Relaxed structures: Pnma SrV2O6(001) on Pm-3m BaSnO3(110)

2 cells of SrV2O6(001) on 3 of BaSnO3(110), with [010] along [1-11]; the film is strained by +4.5% and −2.1% in the plane and −0.4% along its normal. The learned potential PET-MAD placed the film on the substrate, for up to three pairs of terminations. DFT then relaxed up to 6 Å on each side of the interface, with the rest of the substrate held and the rest of the film rigid, and the same atoms of each slab alone.

The interface (21 Ba, 135 O, 21 Sn, 12 Sr and 24 V atoms), relaxed in r2SCAN+rVV10:
213
Lattice="4.1233 5.8312 0 -8.2465 5.8312 0 0 0 51.84" pbc="T T F"
O -6.184 4.471 6.666
O -2.061 4.47 6.666
O 2.063 4.471 6.666
Ba -4.122 5.684 7.675
Ba 0.001 5.684 7.675
Ba -4.122 11.515 7.675
O 0.001 2.621 7.818
O -4.122 8.452 7.818
O 0.001 8.452 7.818
Sn -2.06 2.974 7.915
Sn 2.063 2.974 7.915
Sn -2.06 8.805 7.915
O -6.185 7.136 9.114
O -2.061 7.136 9.114
O 2.062 7.136 9.114
O -2.065 4.23 9.486
O 2.058 4.23 9.486
O -2.065 10.061 9.486
O -0.001 0.017 10.745
Sn -6.185 5.826 10.749
O -4.124 5.848 10.745
Sn -2.062 5.826 10.749
O -0.001 5.848 10.745
Sn 2.061 5.826 10.749
Ba -0.002 2.889 10.796
Ba -4.126 8.72 10.796
Ba -0.003 8.72 10.796
O -2.062 1.458 12.218
O -6.185 4.373 12.218
O -2.062 4.373 12.218
O 2.062 4.373 12.218
O -6.185 7.289 12.218
O -2.062 7.289 12.218
Ba 0 0 13.676
O -4.123 2.916 13.676
Sn -2.062 2.916 13.676
O 0 2.916 13.676
Sn 2.062 2.916 13.676
Ba -4.123 5.831 13.676
Ba 0 5.831 13.676
O -4.123 8.747 13.676
Sn -2.062 8.747 13.676
O -2.062 1.458 15.134
O -6.185 4.373 15.134
O -2.062 4.373 15.134
O 2.062 4.373 15.134
O -6.185 7.289 15.134
O -2.062 7.289 15.134
O 0 0 16.592
Ba -4.123 2.916 16.592
Ba 0 2.916 16.592
Sn -6.185 5.831 16.592
O -4.123 5.831 16.592
Sn -2.062 5.831 16.592
O 0 5.831 16.592
Sn 2.062 5.831 16.592
Ba -4.123 8.747 16.592
O -2.062 1.458 18.05
O -6.185 4.373 18.05
O -2.062 4.373 18.05
O 2.062 4.373 18.05
O -6.185 7.289 18.05
O -2.062 7.289 18.05
Ba 0 0 19.507
O -4.123 2.916 19.507
Sn -2.062 2.916 19.507
O 0 2.916 19.507
Sn 2.062 2.916 19.507
Ba -4.123 5.831 19.507
Ba 0 5.831 19.507
O -4.123 8.747 19.507
Sn -2.062 8.747 19.507
O -2.062 1.458 20.965
O -6.185 4.373 20.965
O -2.062 4.373 20.965
O 2.062 4.373 20.965
O -6.185 7.289 20.965
O -2.062 7.289 20.965
O -0.001 0.034 22.399
Ba -4.111 2.915 22.394
Ba -0.028 2.892 22.407
Sn -6.203 5.821 22.427
O -4.129 5.842 22.405
Sn -2.054 5.832 22.424
O 0.005 5.849 22.389
Sn 2.071 5.835 22.408
Ba -4.096 8.745 22.44
O -1.959 4.336 23.811
O 2.103 4.323 23.807
O -2.169 10.173 23.836
O 2.019 7.195 23.947
O -6.157 7.211 24.021
O -2.091 7.263 23.993
O -4.068 3.065 25.005
O -0.042 2.69 25.174
Ba 0.018 5.742 25.183
Ba -4.136 5.787 25.194
Sn 2.018 2.965 25.299
Sn -2.08 2.897 25.375
Sn -1.945 8.791 25.414
Ba -4.178 11.556 25.429
O -4.155 8.687 25.514
O -2.084 4.584 26.561
O 1.724 4.314 26.698
O -6.189 4.457 26.728
O -1.075 7.483 26.942
O 1.75 7.442 26.993
O -3.553 6.66 27.566
O -0.328 2.807 28.111
V -2.445 5.439 28.069
O 0.065 0.107 28.185
V 0.142 7.04 28.16
O -5.939 8.436 28.547
Sr -3.544 9.038 28.475
V -1.133 1.194 28.585
V 1.086 3.738 28.624
O 1.478 5.793 28.684
Sr -5.552 5.93 28.787
O -0.949 5.774 28.937
O -3.322 4.551 29.081
O 0.231 8.069 29.354
O -1.247 1.43 30.224
O -3.586 7.165 30.198
O -1.733 9.791 30.207
O 0.703 3.928 30.25
O -6.738 6.919 30.611
O -4.573 9.985 30.57
Sr 0.824 6.16 31.502
Sr -1.4 3.385 31.714
V -5.442 3.902 31.798
O -1.958 5.92 31.847
V -3.339 6.861 31.781
O -4.065 2.976 31.91
O -4.701 5.61 32.159
V -6.451 6.833 32.182
V -4.381 9.764 32.156
O -2.649 8.524 32.33
O -5.028 8.031 32.446
O -7.076 5.093 32.52
O 0.555 1.894 32.9
O 2.617 4.81 32.9
O -2.277 1.768 33.52
O -0.215 4.684 33.52
O -2.896 4.375 34.021
O -0.835 7.291 34.021
V -3.513 2.609 34.326
O -5.228 3.836 34.3
V -1.451 5.524 34.326
O -3.166 6.752 34.3
O -5.885 6.432 34.545
O -3.824 9.347 34.545
Sr -0.308 0.34 34.706
Sr 1.754 3.255 34.706
V -4.515 5.533 34.787
V -2.453 8.448 34.787
O -3.254 2.462 35.915
O -1.193 5.378 35.915
O -0.15 2.441 36.239
O 1.911 5.356 36.239
O -4.274 5.355 36.419
O -2.212 8.271 36.419
O -7.377 5.372 36.744
O -5.315 8.288 36.744
V -0.389 2.619 37.872
V 1.673 5.535 37.872
Sr -4.435 3.257 37.952
Sr -2.373 6.173 37.952
O -1.763 3.511 38.116
O 0.299 6.426 38.116
V -7.639 5.518 38.333
V -5.577 8.434 38.333
O -1.104 0.92 38.358
O 0.958 3.836 38.358
O -7.019 7.287 38.637
O -4.958 10.203 38.637
O -6.401 4.687 39.145
O -4.339 7.602 39.145
O -3.567 4.808 39.758
O -1.505 7.723 39.758
O -2.946 2.194 40.223
O -0.884 5.11 40.223
O -0.601 2.731 40.524
V -2.327 3.942 40.524
O 1.46 5.646 40.524
V -0.265 6.857 40.524
O 0.027 0.105 40.812
O 2.089 3.02 40.812
V -1.314 1.049 41.005
V 0.748 3.964 41.005
Sr -5.492 6.207 40.987
Sr -3.43 9.123 40.987
O -2.577 4.121 42.101
O -0.516 7.037 42.101
O -5.611 4.098 42.518
O -3.549 7.013 42.518
O -1.617 1.264 42.624
O 0.445 4.179 42.624
O -6.656 7.016 42.965
O -4.594 9.932 42.965
Sr -1.434 3.323 44.075
Sr 0.627 6.238 44.075
V -5.398 3.943 44.152
V -3.337 6.858 44.152
O -4.029 2.975 44.481
O -1.967 5.891 44.481
O -4.676 5.619 44.599
V -6.488 6.9 44.571
O -2.614 8.535 44.599
V -4.427 9.816 44.571
O -7.012 5.084 44.904
O -4.95 7.999 44.904
O 0.499 1.96 45.179
O 2.561 4.876 45.179

The strained slab of Pnma SrV2O6(001) alone (72 O, 12 Sr and 24 V atoms), relaxed in r2SCAN+rVV10:
108
Lattice="4.1233 5.8312 0 -8.2465 5.8312 0 0 0 30.72" pbc="T T F"
O -3.621 4.873 6.523
O -1.559 7.789 6.523
O -2.884 2.166 6.803
O -0.822 5.081 6.803
O -0.543 2.698 7.105
V -2.365 3.986 7.14
O 1.518 5.613 7.105
V -0.304 6.901 7.14
O -8.148 5.886 7.221
O -6.086 8.802 7.221
V -1.268 1.023 7.557
V 0.793 3.939 7.557
Sr -5.564 6.244 7.6
Sr -3.503 9.159 7.6
O -2.528 4.1 8.745
O -0.467 7.016 8.745
O -5.729 4.171 9.06
O -3.667 7.087 9.06
O -1.469 1.168 9.192
O 0.592 4.084 9.192
O -6.706 7.042 9.58
O -4.644 9.957 9.58
Sr -1.35 3.28 10.705
V -5.436 3.963 10.684
Sr 0.711 6.196 10.705
V -3.374 6.879 10.684
O -4.097 3.021 10.889
O -2.035 5.937 10.889
O -4.728 5.648 11.164
V -6.452 6.858 11.157
O -2.666 8.563 11.164
V -4.39 9.774 11.157
O -7.076 5.114 11.456
O -5.015 8.03 11.456
O 0.555 1.892 11.929
O 2.617 4.808 11.929
O -2.277 1.767 12.549
O -0.215 4.682 12.549
O -2.896 4.374 13.051
O -0.835 7.29 13.051
O -5.228 3.835 13.33
O -3.166 6.751 13.33
V -3.512 2.607 13.355
V -1.451 5.523 13.355
O -5.885 6.43 13.574
O -3.824 9.346 13.574
Sr -0.307 0.338 13.735
Sr 1.754 3.254 13.735
V -4.515 5.531 13.816
V -2.453 8.447 13.816
O -3.254 2.461 14.944
O -1.193 5.377 14.944
O -0.15 2.439 15.268
O 1.911 5.354 15.268
O -4.274 5.353 15.449
O -2.212 8.269 15.449
O -7.377 5.37 15.773
O -5.315 8.286 15.773
V -0.389 2.618 16.901
V 1.673 5.534 16.901
Sr -4.435 3.256 16.981
Sr -2.373 6.172 16.981
O -1.763 3.509 17.145
O 0.299 6.425 17.145
O -1.103 0.919 17.387
O 0.958 3.834 17.387
V -7.639 5.517 17.362
V -5.577 8.432 17.362
O -7.019 7.286 17.666
O -4.958 10.201 17.666
O -6.401 4.685 18.175
O -4.339 7.601 18.175
O -3.567 4.806 18.787
O -1.505 7.722 18.787
O -2.946 2.193 19.253
O -0.884 5.108 19.253
O -0.601 2.729 19.554
V -2.327 3.94 19.553
O 1.461 5.645 19.554
V -0.265 6.856 19.553
O 0.027 0.103 19.841
O 2.089 3.019 19.841
V -1.314 1.047 20.034
V 0.748 3.963 20.034
Sr -5.492 6.205 20.016
Sr -3.43 9.121 20.016
O -2.577 4.12 21.131
O -0.516 7.035 21.131
O -5.61 4.096 21.547
O -3.549 7.012 21.547
O -1.617 1.262 21.654
O 0.445 4.178 21.654
O -6.656 7.015 21.994
O -4.594 9.93 21.994
Sr -1.434 3.321 23.105
Sr 0.627 6.237 23.105
V -5.398 3.941 23.181
V -3.336 6.857 23.181
O -4.029 2.974 23.51
O -1.967 5.889 23.51
O -4.676 5.617 23.628
V -6.488 6.899 23.6
O -2.614 8.533 23.628
V -4.427 9.814 23.6
O -7.012 5.082 23.933
O -4.95 7.998 23.933
O 0.499 1.959 24.208
O 2.561 4.874 24.208
